Relaxed structures from a DFT study of ZnCl2 adsorbed on bare wurtzite ZnO(10-10)

They can include metastable forms and reference structures, such as a clean host or a free molecule. Learned potentials proposed many of the starting structures, and made any amorphous part.

A slab (Cl2O64Zn65), relaxed in r2SCAN+rVV10 with the first 64 atoms held:
131
Lattice="12.9027 0 0 0 10.3924 0 0 0 30" pbc="T T F"
O 1.611 1.972 5
O 4.837 1.972 5
O 8.062 1.972 5
O 11.288 1.972 5
O 1.611 7.168 5
O 4.837 7.168 5
O 8.062 7.168 5
O 11.288 7.168 5
Zn 1.607 0.163 5.344
Zn 4.833 0.163 5.344
Zn 8.059 0.163 5.344
Zn 11.284 0.163 5.344
Zn 1.607 5.359 5.344
Zn 4.833 5.359 5.344
Zn 8.059 5.359 5.344
Zn 11.284 5.359 5.344
Zn 3.224 2.578 5.815
Zn 6.45 2.578 5.815
Zn 9.675 2.578 5.815
Zn 12.901 2.578 5.815
Zn 3.224 7.774 5.815
Zn 6.45 7.774 5.815
Zn 9.675 7.774 5.815
Zn 12.901 7.774 5.815
O 3.22 4.541 5.964
O 6.446 4.541 5.964
O 9.671 4.541 5.964
O 12.897 4.541 5.964
O 3.22 9.737 5.964
O 6.446 9.737 5.964
O 9.671 9.737 5.964
O 12.897 9.737 5.964
O 0.003 1.941 7.765
O 3.228 1.941 7.765
O 6.454 1.941 7.765
O 9.68 1.941 7.765
O 0.003 7.137 7.765
O 3.228 7.137 7.765
O 6.454 7.137 7.765
O 9.68 7.137 7.765
Zn -0.001 5.179 7.878
Zn 3.225 5.179 7.878
Zn 6.45 5.179 7.878
Zn 9.676 5.179 7.878
Zn -0.001 10.376 7.878
Zn 3.225 10.376 7.878
Zn 6.45 10.376 7.878
Zn 9.676 10.376 7.878
Zn 1.616 2.556 8.675
Zn 4.841 2.556 8.675
Zn 8.067 2.556 8.675
Zn 11.293 2.556 8.675
Zn 1.616 7.752 8.675
Zn 4.841 7.752 8.675
Zn 8.067 7.752 8.675
Zn 11.293 7.752 8.675
O 1.612 4.53 8.758
O 4.838 4.53 8.758
O 8.064 4.53 8.758
O 11.289 4.53 8.758
O 1.612 9.726 8.758
O 4.838 9.726 8.758
O 8.064 9.726 8.758
O 11.289 9.726 8.758
O 1.644 1.933 10.547
O 11.252 1.93 10.542
O 4.836 1.943 10.575
O 8.091 1.956 10.587
Zn 1.667 5.172 10.599
Zn 11.239 5.186 10.596
O 1.626 7.134 10.555
O 4.806 7.135 10.584
O 8.066 7.128 10.571
O 11.281 7.15 10.561
Zn 1.637 10.354 10.635
Zn 4.836 10.351 10.643
Zn 8.066 10.366 10.642
Zn 11.264 10.354 10.634
Zn 8.074 5.15 10.658
Zn 4.834 5.159 10.654
Zn 12.894 2.516 11.396
Zn 6.458 2.586 11.445
O 12.9 4.485 11.356
Zn 0.017 7.84 11.402
Zn 6.438 7.773 11.445
Zn 3.221 2.575 11.484
Zn 9.707 2.586 11.517
Zn 3.193 7.774 11.531
Zn 9.675 7.788 11.471
O 6.454 9.736 11.543
O 12.9 9.779 11.509
O 3.217 4.542 11.596
O 6.452 4.547 11.567
O 9.696 4.554 11.604
O 3.233 9.734 11.559
O 9.667 9.749 11.572
Zn 12.896 5.23 13.099
O 12.878 1.939 13.266
O 12.9 7.152 13.251
O 3.2 1.94 13.406
O 6.463 1.952 13.368
O 3.143 7.14 13.449
O 6.439 7.143 13.371
O 9.694 7.138 13.388
Zn 9.695 0.013 13.519
O 9.757 2.005 13.457
Zn 3.189 5.182 13.535
Zn 6.455 5.175 13.523
Zn 9.728 5.178 13.546
Zn 3.199 10.332 13.514
Zn 0.009 10.361 13.466
Zn 6.446 10.367 13.49
Zn 4.835 2.745 13.981
Zn 8.079 2.754 13.993
Zn 4.798 7.935 13.987
Zn 8.066 7.968 13.966
Zn 11.329 7.953 14.002
Zn 1.554 2.636 14.078
Zn 11.383 2.683 14.259
O 1.476 4.538 14.258
O 4.815 4.562 14.316
O 8.095 4.575 14.324
O 11.452 4.638 14.329
Zn 1.514 7.856 14.325
O 1.591 9.729 14.297
O 4.839 9.756 14.3
O 8.07 9.782 14.297
O 11.302 9.769 14.308
Zn 0.07 4.846 15.666
Cl 12.732 2.679 16.359
Cl 0.56 6.909 16.367

A slab (Cl2O64Zn65), relaxed in r2SCAN+rVV10 with the first 64 atoms held:
131
Lattice="12.9027 0 0 0 10.3924 0 0 0 30" pbc="T T F"
O 1.611 1.972 5
O 4.837 1.972 5
O 8.062 1.972 5
O 11.288 1.972 5
O 1.611 7.168 5
O 4.837 7.168 5
O 8.062 7.168 5
O 11.288 7.168 5
Zn 1.607 0.163 5.344
Zn 4.833 0.163 5.344
Zn 8.059 0.163 5.344
Zn 11.284 0.163 5.344
Zn 1.607 5.359 5.344
Zn 4.833 5.359 5.344
Zn 8.059 5.359 5.344
Zn 11.284 5.359 5.344
Zn 3.224 2.578 5.815
Zn 6.45 2.578 5.815
Zn 9.675 2.578 5.815
Zn 12.901 2.578 5.815
Zn 3.224 7.774 5.815
Zn 6.45 7.774 5.815
Zn 9.675 7.774 5.815
Zn 12.901 7.774 5.815
O 3.22 4.541 5.964
O 6.446 4.541 5.964
O 9.671 4.541 5.964
O 12.897 4.541 5.964
O 3.22 9.737 5.964
O 6.446 9.737 5.964
O 9.671 9.737 5.964
O 12.897 9.737 5.964
O 0.003 1.941 7.765
O 3.228 1.941 7.765
O 6.454 1.941 7.765
O 9.68 1.941 7.765
O 0.003 7.137 7.765
O 3.228 7.137 7.765
O 6.454 7.137 7.765
O 9.68 7.137 7.765
Zn -0.001 5.179 7.878
Zn 3.225 5.179 7.878
Zn 6.45 5.179 7.878
Zn 9.676 5.179 7.878
Zn -0.001 10.376 7.878
Zn 3.225 10.376 7.878
Zn 6.45 10.376 7.878
Zn 9.676 10.376 7.878
Zn 1.616 2.556 8.675
Zn 4.841 2.556 8.675
Zn 8.067 2.556 8.675
Zn 11.293 2.556 8.675
Zn 1.616 7.752 8.675
Zn 4.841 7.752 8.675
Zn 8.067 7.752 8.675
Zn 11.293 7.752 8.675
O 1.612 4.53 8.758
O 4.838 4.53 8.758
O 8.064 4.53 8.758
O 11.289 4.53 8.758
O 1.612 9.726 8.758
O 4.838 9.726 8.758
O 8.064 9.726 8.758
O 11.289 9.726 8.758
O 1.61 1.933 10.554
O 4.843 1.939 10.56
O 8.065 1.942 10.567
O 11.299 1.942 10.567
Zn 1.605 5.169 10.616
Zn 4.865 5.173 10.619
Zn 11.273 5.168 10.628
O 1.612 7.135 10.559
O 4.83 7.142 10.569
O 8.066 7.129 10.565
O 11.31 7.141 10.573
Zn 1.611 10.353 10.638
Zn 4.849 10.357 10.637
Zn 8.066 10.356 10.641
Zn 11.287 10.357 10.638
Zn 8.061 5.153 10.652
Zn 6.448 2.586 11.449
Zn 9.685 2.585 11.444
Zn 6.449 7.779 11.449
Zn 9.686 7.779 11.444
Zn 0.018 2.567 11.472
Zn 3.216 2.558 11.454
O 3.233 4.525 11.478
O 12.898 4.534 11.514
Zn 0.027 7.792 11.486
Zn 3.206 7.802 11.464
O 12.899 9.748 11.543
O 3.232 9.754 11.534
O 6.446 4.547 11.579
O 9.678 4.545 11.569
O 6.457 9.738 11.554
O 9.677 9.738 11.55
O 3.231 1.945 13.35
Zn 3.283 5.204 13.319
O 0.015 1.947 13.378
O 6.443 1.958 13.369
O 9.685 1.953 13.362
Zn 12.855 5.202 13.383
O 6.445 7.135 13.366
O 9.687 7.139 13.363
O 0.043 7.156 13.391
O 3.204 7.154 13.354
Zn 6.429 5.174 13.538
Zn 9.68 5.175 13.523
Zn 0.006 10.351 13.49
Zn 3.229 10.355 13.482
Zn 6.449 10.379 13.502
Zn 9.682 10.374 13.497
Zn 4.826 2.76 13.998
Zn 8.068 2.761 13.976
Zn 11.303 2.756 13.987
Zn 4.822 7.955 13.979
Zn 8.066 7.96 13.966
Zn 11.311 7.953 13.979
O 1.626 4.527 14.139
Zn 1.628 2.546 14.23
O 4.777 4.582 14.349
O 8.057 4.571 14.33
O 11.32 4.575 14.33
Zn 1.634 7.903 14.291
O 1.619 9.774 14.294
O 4.842 9.766 14.314
O 8.066 9.77 14.308
O 11.29 9.766 14.313
Zn 1.877 4.867 15.98
Cl 1.861 6.963 16.529
Cl 1.899 2.747 16.625
